Relaxed structures from a DFT study of the etch step (*Si)(*SiH)2SiH + H2O(g) → (*Si)(*SiH)SiH(OH) + *SiH2 (H2O breaking the Si-Si chain bond) on Si(110), with one H on each top Si atom

They can include metastable forms, forms that only their symmetry keeps from distorting, and reference structures, such as a clean host or a free molecule. Many lattices were held, and may come from another functional. Learned potentials proposed many of the starting structures, and made any amorphous part.

A slab (26 H, 1 O and 60 Si atoms), relaxed in r2SCAN+rVV10 with the first 24 atoms held:
87
Lattice="11.531 0 0 0 10.8715 0 0 0 25" pbc="T T F"
H 0 0.874 6
H 3.844 0.874 6
H 7.687 0.874 6
H 1.922 3.203 6
H 5.766 3.203 6
H 9.609 3.203 6
H 0 6.309 6
H 3.844 6.309 6
H 7.687 6.309 6
H 1.922 8.639 6
H 5.766 8.639 6
H 9.609 8.639 6
Si 0 0 7.214
Si 3.844 0 7.214
Si 7.687 0 7.214
Si 1.922 4.077 7.214
Si 5.766 4.077 7.214
Si 9.609 4.077 7.214
Si 0 5.436 7.214
Si 3.844 5.436 7.214
Si 7.687 5.436 7.214
Si 1.922 9.513 7.214
Si 5.766 9.513 7.214
Si 9.609 9.513 7.214
Si -0.001 1.359 9.127
Si 3.844 1.359 9.127
Si 7.687 1.359 9.126
Si 1.922 2.717 9.127
Si 5.765 2.717 9.124
Si 9.609 2.717 9.125
Si 0 6.797 9.126
Si 3.844 6.796 9.126
Si 7.687 6.796 9.127
Si 1.922 8.154 9.127
Si 5.766 8.154 9.127
Si 9.609 8.154 9.127
Si 7.687 0 11.044
Si 1.922 4.079 11.043
Si 5.765 4.079 11.038
Si 9.609 4.08 11.039
Si 0 5.437 11.043
Si 3.844 5.437 11.043
Si 7.687 5.437 11.045
Si 1.922 9.514 11.043
Si 5.767 9.511 11.047
Si 9.607 9.511 11.047
Si 3.845 10.87 11.044
Si 11.53 10.869 11.044
Si 0 1.362 12.958
Si 3.845 1.362 12.96
Si 7.686 1.367 12.958
Si 1.923 2.718 12.96
Si 5.764 2.725 12.956
Si 9.61 2.722 12.956
Si 0 6.798 12.96
Si 3.845 6.796 12.962
Si 7.687 6.776 12.978
Si 5.771 8.148 12.965
Si 9.603 8.147 12.965
Si 1.923 8.155 12.961
Si 1.923 4.086 14.867
Si 5.757 4.081 14.872
Si 9.616 4.084 14.867
Si 0.003 5.429 14.865
Si 3.842 5.429 14.87
Si 7.685 5.414 14.903
Si 1.921 9.524 14.868
Si 5.765 9.523 14.87
Si 9.61 9.524 14.868
Si 0 10.866 14.865
Si 3.843 10.865 14.868
Si 7.687 10.866 14.863
H 3.843 0.864 16.084
H 7.688 0.866 16.082
H 11.529 0.864 16.081
H 1.921 3.215 16.082
H 5.707 3.173 16.057
H 9.66 3.185 16.061
H 0 6.297 16.082
H 3.841 6.299 16.085
H 7.689 6.31 16.094
H 1.919 8.655 16.083
H 5.77 8.657 16.088
H 9.608 8.661 16.088
H 7.502 2.944 17.528
O 7.573 3.788 17.986
H 8.455 3.774 18.371

A slab (26 H, 1 O and 60 Si atoms), relaxed in r2SCAN+rVV10 with the first 24 atoms held:
87
Lattice="11.531 0 0 0 10.8715 0 0 0 25" pbc="T T F"
H 0 0.874 6
H 3.844 0.874 6
H 7.687 0.874 6
H 1.922 3.203 6
H 5.766 3.203 6
H 9.609 3.203 6
H 0 6.309 6
H 3.844 6.309 6
H 7.687 6.309 6
H 1.922 8.639 6
H 5.766 8.639 6
H 9.609 8.639 6
Si 0 0 7.214
Si 3.844 0 7.214
Si 7.687 0 7.214
Si 1.922 4.077 7.214
Si 5.766 4.077 7.214
Si 9.609 4.077 7.214
Si 0 5.436 7.214
Si 3.844 5.436 7.214
Si 7.687 5.436 7.214
Si 1.922 9.513 7.214
Si 5.766 9.513 7.214
Si 9.609 9.513 7.214
Si 0 1.359 9.126
Si 3.844 1.359 9.127
Si 7.687 1.359 9.127
Si 1.922 2.717 9.127
Si 5.765 2.718 9.127
Si 9.609 2.716 9.126
Si 0 6.796 9.127
Si 3.844 6.796 9.125
Si 7.687 6.796 9.124
Si 1.922 8.154 9.128
Si 5.765 8.154 9.126
Si 9.609 8.154 9.127
Si 3.846 0.002 11.047
Si 7.685 0.002 11.046
Si 1.922 4.076 11.044
Si 5.766 4.078 11.045
Si 9.61 4.076 11.043
Si 0 5.435 11.043
Si 3.843 5.434 11.039
Si 7.688 5.435 11.039
Si 1.923 9.514 11.045
Si 5.765 9.513 11.044
Si 9.607 9.515 11.045
Si 0 10.87 11.043
Si -0.001 1.356 12.961
Si 3.85 1.365 12.965
Si 7.68 1.365 12.964
Si 1.921 2.714 12.961
Si 5.765 2.738 12.977
Si 9.609 2.714 12.96
Si -0.001 6.796 12.96
Si 3.843 6.793 12.955
Si 7.688 6.792 12.955
Si 1.922 8.153 12.962
Si 5.766 8.15 12.96
Si 9.608 8.152 12.961
Si 1.916 4.082 14.867
Si 5.765 4.097 14.907
Si 9.61 4.081 14.866
Si 3.834 5.426 14.863
Si 7.694 5.428 14.865
Si 11.528 5.426 14.866
Si 1.923 9.521 14.869
Si 5.766 9.521 14.867
Si 9.608 9.521 14.869
Si 0 10.861 14.87
Si 3.844 10.864 14.871
Si 7.687 10.864 14.87
H 0 0.861 16.084
H 3.846 0.859 16.088
H 7.685 0.859 16.087
H 1.919 3.215 16.083
H 5.763 3.196 16.093
H 9.609 3.213 16.082
H 3.779 6.334 16.052
H 7.75 6.337 16.052
H 11.527 6.296 16.081
H 5.766 8.646 16.082
H 1.925 8.65 16.084
H 9.606 8.651 16.084
H 5.001 6.123 17.767
H 6.514 6.185 17.868
O 5.767 5.597 18.02

A slab (26 H, 1 O and 60 Si atoms), relaxed in r2SCAN+rVV10 with the first 24 atoms held:
87
Lattice="11.531 0 0 0 10.8715 0 0 0 25" pbc="T T F"
H 0 0.874 6
H 3.844 0.874 6
H 7.687 0.874 6
H 1.922 3.203 6
H 5.766 3.203 6
H 9.609 3.203 6
H 0 6.309 6
H 3.844 6.309 6
H 7.687 6.309 6
H 1.922 8.639 6
H 5.766 8.639 6
H 9.609 8.639 6
Si 0 0 7.214
Si 3.844 0 7.214
Si 7.687 0 7.214
Si 1.922 4.077 7.214
Si 5.766 4.077 7.214
Si 9.609 4.077 7.214
Si 0 5.436 7.214
Si 3.844 5.436 7.214
Si 7.687 5.436 7.214
Si 1.922 9.513 7.214
Si 5.766 9.513 7.214
Si 9.609 9.513 7.214
Si 0 1.359 9.126
Si 3.845 1.36 9.126
Si 7.688 1.36 9.127
Si 1.922 2.716 9.127
Si 5.766 2.717 9.127
Si 9.61 2.717 9.126
Si 0 6.796 9.127
Si 3.844 6.796 9.124
Si 7.688 6.795 9.125
Si 1.923 8.154 9.128
Si 5.767 8.153 9.126
Si 9.609 8.154 9.128
Si 0 -0.001 11.043
Si 3.847 0.002 11.045
Si 7.687 0.003 11.046
Si 1.923 4.076 11.044
Si 5.767 4.077 11.045
Si 9.61 4.075 11.044
Si 0.001 5.434 11.044
Si 3.845 5.433 11.038
Si 7.689 5.434 11.039
Si 1.924 9.515 11.044
Si 5.768 9.514 11.043
Si 9.609 9.514 11.045
Si 0 1.357 12.961
Si 3.852 1.364 12.964
Si 7.683 1.365 12.965
Si 1.923 2.712 12.96
Si 5.767 2.736 12.977
Si 9.611 2.717 12.964
Si 0 6.795 12.961
Si 3.844 6.794 12.952
Si 7.691 6.788 12.957
Si 5.77 8.147 12.957
Si 1.923 8.152 12.959
Si 9.609 8.152 12.961
Si 1.92 4.083 14.864
Si 5.77 4.1 14.9
Si 9.611 4.085 14.871
Si 0.001 5.426 14.868
Si 3.838 5.428 14.86
Si 7.697 5.435 14.875
Si 1.924 9.519 14.868
Si 5.768 9.519 14.863
Si 9.611 9.52 14.87
Si 0.002 10.86 14.869
Si 3.845 10.86 14.869
Si 7.69 10.863 14.871
H 0.004 0.86 16.083
H 3.849 0.854 16.087
H 7.683 0.858 16.089
H 1.927 3.217 16.082
H 5.761 3.206 16.094
H 9.613 3.213 16.085
H 0.01 6.296 16.084
H 3.789 6.33 16.053
H 7.738 6.338 16.061
H 1.927 8.648 16.083
H 5.767 8.645 16.08
H 9.61 8.65 16.085
H 5.702 6.587 17.483
O 5.843 5.772 17.976
H 4.983 5.58 18.36

A slab (26 H, 1 O and 60 Si atoms), relaxed in r2SCAN+rVV10 with the first 24 atoms held:
87
Lattice="11.531 0 0 0 10.8715 0 0 0 25" pbc="T T F"
H 0 0.874 6
H 3.844 0.874 6
H 7.687 0.874 6
H 1.922 3.203 6
H 5.766 3.203 6
H 9.609 3.203 6
H 0 6.309 6
H 3.844 6.309 6
H 7.687 6.309 6
H 1.922 8.639 6
H 5.766 8.639 6
H 9.609 8.639 6
Si 0 0 7.214
Si 3.844 0 7.214
Si 7.687 0 7.214
Si 1.922 4.077 7.214
Si 5.766 4.077 7.214
Si 9.609 4.077 7.214
Si 0 5.436 7.214
Si 3.844 5.436 7.214
Si 7.687 5.436 7.214
Si 1.922 9.513 7.214
Si 5.766 9.513 7.214
Si 9.609 9.513 7.214
Si 0 1.36 9.127
Si 3.844 1.36 9.124
Si 7.688 1.36 9.125
Si 1.922 2.718 9.127
Si 5.766 2.718 9.126
Si 9.609 2.718 9.127
Si 0 6.795 9.126
Si 3.844 6.795 9.127
Si 7.687 6.796 9.127
Si 1.922 8.152 9.126
Si 5.766 8.154 9.128
Si 9.609 8.153 9.127
Si 1.923 4.079 11.044
Si 5.766 4.078 11.044
Si 9.608 4.079 11.045
Si 0 5.436 11.044
Si 3.846 5.439 11.046
Si 7.686 5.439 11.047
Si 1.922 9.511 11.043
Si 5.766 9.513 11.046
Si 9.61 9.511 11.045
Si 0.001 10.87 11.043
Si 3.843 10.87 11.038
Si 7.688 10.87 11.039
Si 0.001 1.359 12.959
Si 3.842 1.354 12.956
Si 7.689 1.356 12.956
Si 1.923 2.716 12.96
Si 5.765 2.711 12.956
Si 9.61 2.716 12.96
Si 0.001 6.794 12.961
Si 3.85 6.801 12.964
Si 7.681 6.802 12.965
Si 1.922 8.152 12.962
Si 5.765 8.173 12.978
Si 9.609 8.152 12.964
Si 1.923 4.084 14.868
Si 5.765 4.085 14.861
Si 9.61 4.084 14.867
Si 0.001 5.425 14.868
Si 3.843 5.428 14.87
Si 7.689 5.426 14.869
Si 1.922 9.518 14.87
Si 5.766 9.535 14.904
Si 9.613 9.524 14.869
Si 0.004 10.863 14.868
Si 3.837 10.866 14.869
Si 7.694 10.867 14.868
H 0.006 0.865 16.081
H 3.787 0.901 16.055
H 7.733 0.895 16.062
H 1.925 3.213 16.083
H 5.766 3.211 16.079
H 9.607 3.214 16.083
H 0 6.296 16.083
H 3.849 6.293 16.088
H 7.684 6.289 16.089
H 1.922 8.647 16.083
H 5.768 8.641 16.096
H 9.61 8.654 16.085
H 5.436 1.076 17.591
O 5.651 0.217 17.97
H 6.536 0.332 18.331

A slab (26 H, 1 O and 60 Si atoms), relaxed in r2SCAN+rVV10 with the first 24 atoms held:
87
Lattice="11.531 0 0 0 10.8715 0 0 0 25" pbc="T T F"
H 0 0.874 6
H 3.844 0.874 6
H 7.687 0.874 6
H 1.922 3.203 6
H 5.766 3.203 6
H 9.609 3.203 6
H 0 6.309 6
H 3.844 6.309 6
H 7.687 6.309 6
H 1.922 8.639 6
H 5.766 8.639 6
H 9.609 8.639 6
Si 0 0 7.214
Si 3.844 0 7.214
Si 7.687 0 7.214
Si 1.922 4.077 7.214
Si 5.766 4.077 7.214
Si 9.609 4.077 7.214
Si 0 5.436 7.214
Si 3.844 5.436 7.214
Si 7.687 5.436 7.214
Si 1.922 9.513 7.214
Si 5.766 9.513 7.214
Si 9.609 9.513 7.214
Si 0.014 1.371 9.116
Si 3.846 1.362 9.129
Si 7.68 1.364 9.124
Si 1.931 2.724 9.125
Si 5.766 2.729 9.148
Si 9.609 2.71 9.122
Si 3.844 6.788 9.134
Si 7.682 6.793 9.123
Si 11.528 6.791 9.123
Si 1.919 8.146 9.123
Si 5.761 8.152 9.124
Si 9.607 8.153 9.122
Si 0.017 0.023 11.032
Si 7.672 0.008 11.041
Si 9.603 4.065 11.038
Si 7.694 5.433 11.039
Si 11.527 5.416 11.03
Si 1.917 9.496 11.042
Si 5.75 9.518 11.035
Si 9.624 9.567 10.998
Si 3.824 10.865 11.042
Si 1.925 4.066 11.054
Si 5.767 4.073 11.097
Si 3.846 5.424 11.055
Si 11.522 6.791 12.925
Si 7.767 6.893 12.869
Si 1.936 8.1 12.94
Si 5.784 8.145 12.937
Si 9.668 8.23 12.897
Si 3.823 1.319 12.983
Si 7.664 1.346 12.976
Si 11.518 1.37 12.962
Si 1.913 2.716 12.983
Si 5.739 2.697 13.026
Si 9.576 2.714 12.964
Si 3.879 6.755 12.987
Si 11.444 5.442 14.836
Si 1.89 9.448 14.843
Si 1.824 4.114 14.873
Si 9.528 4.098 14.858
H 6.423 5.304 14.907
Si 3.776 5.404 14.922
Si 7.853 5.717 14.858
Si 5.773 9.474 14.861
Si 9.627 9.53 14.852
Si 3.816 10.759 14.865
Si 7.682 10.834 14.871
Si 0.016 10.86 14.857
Si 5.255 3.592 15.169
H 4.301 2.564 15.676
H 11.447 6.319 16.047
H 8.055 6.626 16.02
H 9.65 8.629 16.042
H 3.767 0.646 16.147
H 0.052 0.846 16.081
H 7.678 0.826 16.094
H 1.789 3.252 16.093
H 9.521 3.275 16.102
H 3.79 6.285 16.129
H 1.858 8.585 16.063
H 5.787 8.586 16.064
O 6.436 3.565 16.352
H 6.349 2.806 16.939

A slab (26 H, 1 O and 60 Si atoms), relaxed in r2SCAN+rVV10 with the first 24 atoms held:
87
Lattice="11.531 0 0 0 10.8715 0 0 0 25" pbc="T T F"
H 0 0.874 6
H 3.844 0.874 6
H 7.687 0.874 6
H 1.922 3.203 6
H 5.766 3.203 6
H 9.609 3.203 6
H 0 6.309 6
H 3.844 6.309 6
H 7.687 6.309 6
H 1.922 8.639 6
H 5.766 8.639 6
H 9.609 8.639 6
Si 0 0 7.214
Si 3.844 0 7.214
Si 7.687 0 7.214
Si 1.922 4.077 7.214
Si 5.766 4.077 7.214
Si 9.609 4.077 7.214
Si 0 5.436 7.214
Si 3.844 5.436 7.214
Si 7.687 5.436 7.214
Si 1.922 9.513 7.214
Si 5.766 9.513 7.214
Si 9.609 9.513 7.214
Si 3.849 1.364 9.124
Si 7.686 1.361 9.128
Si 11.519 1.368 9.118
Si 1.921 2.71 9.124
Si 5.765 2.725 9.142
Si 9.601 2.723 9.125
Si 0.003 6.79 9.124
Si 3.847 6.794 9.125
Si 7.687 6.791 9.132
Si 9.613 8.146 9.123
Si 1.922 8.154 9.124
Si 5.768 8.152 9.123
Si 3.855 0.008 11.04
Si 11.516 0.024 11.037
Si 1.925 4.065 11.04
Si 0.003 5.418 11.031
Si 3.836 5.43 11.039
Si 5.776 9.519 11.032
Si 9.614 9.497 11.041
Si 1.907 9.562 11.005
Si 7.705 10.861 11.037
Si 5.765 4.074 11.082
Si 9.604 4.068 11.051
Si 7.684 5.426 11.052
Si 0.009 6.792 12.926
Si 3.777 6.872 12.883
Si 5.743 8.146 12.932
Si 9.594 8.103 12.94
Si 1.873 8.219 12.904
Si 3.862 1.349 12.973
Si 7.706 1.315 12.974
Si 0.009 1.382 12.962
Si 1.955 2.724 12.972
Si 5.79 2.693 13
Si 9.61 2.721 12.981
Si 7.647 6.761 12.983
Si 0.076 5.441 14.835
Si 1.892 9.539 14.849
Si 9.636 9.454 14.84
Si 2.002 4.108 14.87
Si 9.686 4.128 14.867
Si 7.728 5.417 14.921
Si 3.625 5.787 14.927
Si 5.75 9.471 14.857
Si 3.843 10.834 14.867
Si 7.705 10.758 14.861
Si 11.506 10.87 14.851
Si 6.306 3.559 15.139
H 5.035 5.487 15.273
H 7.307 2.56 15.599
H 0.069 6.32 16.045
H 3.175 6.765 15.956
H 7.746 0.642 16.145
H 3.849 0.821 16.094
H 11.473 0.85 16.079
H 1.993 3.276 16.108
H 9.72 3.268 16.089
H 7.716 6.29 16.134
H 5.734 8.581 16.059
H 9.671 8.595 16.063
H 1.854 8.667 16.058
O 5.124 3.465 16.31
H 5.153 2.635 16.799

A slab (26 H, 1 O and 60 Si atoms), relaxed in r2SCAN+rVV10 with the first 24 atoms held:
87
Lattice="11.531 0 0 0 10.8715 0 0 0 25" pbc="T T F"
H 0 0.874 6
H 3.844 0.874 6
H 7.687 0.874 6
H 1.922 3.203 6
H 5.766 3.203 6
H 9.609 3.203 6
H 0 6.309 6
H 3.844 6.309 6
H 7.687 6.309 6
H 1.922 8.639 6
H 5.766 8.639 6
H 9.609 8.639 6
Si 0 0 7.214
Si 3.844 0 7.214
Si 7.687 0 7.214
Si 1.922 4.077 7.214
Si 5.766 4.077 7.214
Si 9.609 4.077 7.214
Si 0 5.436 7.214
Si 3.844 5.436 7.214
Si 7.687 5.436 7.214
Si 1.922 9.513 7.214
Si 5.766 9.513 7.214
Si 9.609 9.513 7.214
Si 0.013 1.37 9.118
Si 3.845 1.361 9.128
Si 7.682 1.365 9.124
Si 1.93 2.724 9.126
Si 5.765 2.725 9.142
Si 9.61 2.711 9.123
Si 3.845 6.791 9.133
Si 7.685 6.794 9.127
Si 11.529 6.79 9.123
Si 1.918 8.146 9.122
Si 5.764 8.153 9.124
Si 9.61 8.154 9.125
Si 0.016 0.026 11.038
Si 7.679 0.01 11.041
Si 9.608 4.066 11.04
Si 0 5.418 11.032
Si 7.693 5.426 11.04
Si 1.916 9.497 11.04
Si 5.757 9.521 11.032
Si 9.624 9.561 11.007
Si 3.825 10.861 11.036
Si 1.932 4.071 11.053
Si 5.765 4.07 11.087
Si 3.85 5.43 11.054
Si 11.521 6.796 12.925
Si 7.739 6.878 12.878
Si 1.934 8.107 12.941
Si 5.78 8.159 12.939
Si 9.654 8.22 12.91
Si 3.829 1.31 12.975
Si 7.671 1.341 12.98
Si 0 1.387 12.963
Si 1.931 2.726 12.983
Si 5.747 2.687 13.004
Si 9.577 2.718 12.967
Si 3.881 6.768 12.983
Si 0.031 0.004 14.85
Si 11.484 5.45 14.839
Si 1.9 9.458 14.843
Si 9.643 9.548 14.849
Si 1.871 4.137 14.87
Si 9.562 4.118 14.854
Si 3.83 5.429 14.922
Si 7.968 5.837 14.935
Si 5.788 9.48 14.868
Si 3.831 10.761 14.87
Si 7.695 10.843 14.887
Si 5.206 3.527 15.151
H 6.607 5.513 15.44
H 4.156 2.572 15.573
H 8.503 6.815 15.92
H 3.782 0.652 16.148
H 7.695 0.835 16.103
H 0.059 0.857 16.077
H 1.823 3.282 16.094
H 9.525 3.296 16.105
H 3.824 6.307 16.131
H 11.467 6.324 16.051
H 1.856 8.594 16.061
H 5.801 8.578 16.061
H 9.701 8.684 16.063
H 7.135 3.727 16.346
O 6.286 3.275 16.373

A slab (26 H, 1 O and 60 Si atoms), relaxed in r2SCAN+rVV10 with the first 24 atoms held:
87
Lattice="11.531 0 0 0 10.8715 0 0 0 25" pbc="T T F"
H 0 0.874 6
H 3.844 0.874 6
H 7.687 0.874 6
H 1.922 3.203 6
H 5.766 3.203 6
H 9.609 3.203 6
H 0 6.31 6
H 3.844 6.31 6
H 7.687 6.31 6
H 1.922 8.639 6
H 5.766 8.639 6
H 9.609 8.639 6
Si 0 0 7.214
Si 3.844 0 7.214
Si 7.687 0 7.214
Si 1.922 4.077 7.214
Si 5.766 4.077 7.214
Si 9.609 4.077 7.214
Si 0 5.436 7.214
Si 3.844 5.436 7.214
Si 7.687 5.436 7.214
Si 1.922 9.513 7.214
Si 5.766 9.513 7.214
Si 9.609 9.513 7.214
Si 3.851 1.364 9.124
Si 7.686 1.361 9.129
Si 11.519 1.37 9.117
Si 1.922 2.71 9.123
Si 5.766 2.727 9.145
Si 9.602 2.724 9.126
Si 0.003 6.791 9.124
Si 3.848 6.794 9.124
Si 7.688 6.79 9.134
Si 9.613 8.146 9.123
Si 1.923 8.154 9.123
Si 5.77 8.152 9.124
Si 3.859 0.008 11.041
Si 11.516 0.024 11.035
Si 1.927 4.064 11.04
Si 0.005 5.417 11.03
Si 3.837 5.431 11.039
Si 5.781 9.519 11.034
Si 9.616 9.497 11.043
Si 1.909 9.565 11.002
Si 7.708 10.864 11.041
Si 5.765 4.074 11.09
Si 9.606 4.067 11.054
Si 7.685 5.425 11.055
Si 0.012 6.791 12.926
Si 3.772 6.884 12.875
Si 5.747 8.146 12.935
Si 9.598 8.101 12.941
Si 1.87 8.226 12.901
Si 3.867 1.347 12.975
Si 7.708 1.318 12.98
Si 0.012 1.375 12.965
Si 1.956 2.717 12.969
Si 5.791 2.696 13.015
Si 9.616 2.719 12.985
Si 7.652 6.758 12.986
Si 0.087 5.442 14.837
Si 9.64 9.45 14.844
Si 2.006 4.101 14.864
Si 9.702 4.122 14.873
Si 7.748 5.412 14.922
Si 3.661 5.743 14.886
Si 1.901 9.532 14.852
Si 5.756 9.472 14.86
Si 3.847 10.833 14.871
Si 7.711 10.758 14.865
Si 11.513 10.863 14.857
H 5.09 5.371 15.06
Si 6.295 3.578 15.155
H 7.279 2.565 15.629
H 0.083 6.32 16.047
H 3.358 6.683 16.001
H 1.872 8.642 16.049
H 7.755 0.643 16.148
H 3.851 0.823 16.095
H 11.479 0.847 16.082
H 2.007 3.276 16.106
H 9.736 3.263 16.095
H 7.732 6.29 16.131
H 5.741 8.582 16.061
H 9.674 8.588 16.064
O 5.121 3.503 16.338
H 5.214 2.724 16.897
